Relaxed structures: I4/mmm WSi2(001) on P213 CoSi(100)

2 cells of WSi2(001) on 1 of CoSi(100), with [1-10] along [010]; the film is strained by −3.4% and −3.4% in the plane and +1.4% along its normal. The learned potential PET-MAD placed the film on the substrate, for up to three pairs of terminations. DFT then relaxed up to 6 Å on each side of the interface, with the rest of the substrate held and the rest of the film rigid, and the same atoms of each slab alone.

The interface (12 Co, 24 Si and 6 W atoms), relaxed in r2SCAN+rVV10:
42
Lattice="4.3759 0 0 0 4.3759 0 0 0 38.4" pbc="T T F"
Si 2.671 2.561 7.311
Co 0.473 1.757 7.377
Si 0.418 3.941 7.954
Co 2.644 0.418 8.187
Si 3.968 1.772 9.453
Co 1.739 2.651 9.466
Si 1.769 0.405 10.267
Co 3.916 3.902 10.347
Co 0.455 1.722 11.599
Si 2.596 2.591 11.64
Co 2.644 0.456 12.5
Si 0.41 3.966 12.454
Si 3.966 1.778 13.822
Co 1.732 2.644 13.776
Si 1.781 0.412 14.635
Co 3.922 3.918 14.686
Co 0.466 1.733 15.963
Si 2.606 2.602 16.016
Si 0.417 3.968 16.811
Co 2.635 0.456 16.884
Si 3.979 1.763 18.199
Co 1.718 2.679 18.194
Co 3.905 3.903 18.983
Si 1.739 0.524 19.09
Si 1.803 2.851 20.481
Si 3.964 0.804 20.714
W 3.967 2.95 21.942
W 1.773 0.712 21.981
Si 3.965 0.754 23.281
Si 1.78 2.912 23.256
Si 1.779 0.728 24.581
Si 3.968 2.927 24.581
W 3.967 0.733 25.924
W 1.779 2.921 25.924
Si 1.78 0.731 27.243
Si 3.968 2.919 27.243
Si 3.969 0.73 28.568
Si 1.781 2.918 28.568
W 1.781 0.732 29.819
W 3.969 2.92 29.819
Si 3.972 0.733 31.193
Si 1.784 2.921 31.193

The strained slab of I4/mmm WSi2(001) alone (12 Si and 6 W atoms), relaxed in r2SCAN+rVV10:
18
Lattice="4.3759 0 0 0 4.3759 0 0 0 24" pbc="T T F"
Si 4.026 0.767 6.64
Si 1.839 2.956 6.64
W 1.838 0.767 8.074
W 4.027 2.955 8.074
Si 4.026 0.767 9.333
Si 1.839 2.955 9.333
Si 1.838 0.768 10.643
Si 4.026 2.956 10.643
W 4.026 0.768 12.001
W 1.838 2.956 12.001
Si 1.839 0.766 13.32
Si 4.027 2.954 13.32
Si 4.028 0.765 14.645
Si 1.84 2.953 14.645
W 1.839 0.767 15.896
W 4.027 2.955 15.896
Si 4.031 0.768 17.27
Si 1.843 2.956 17.27
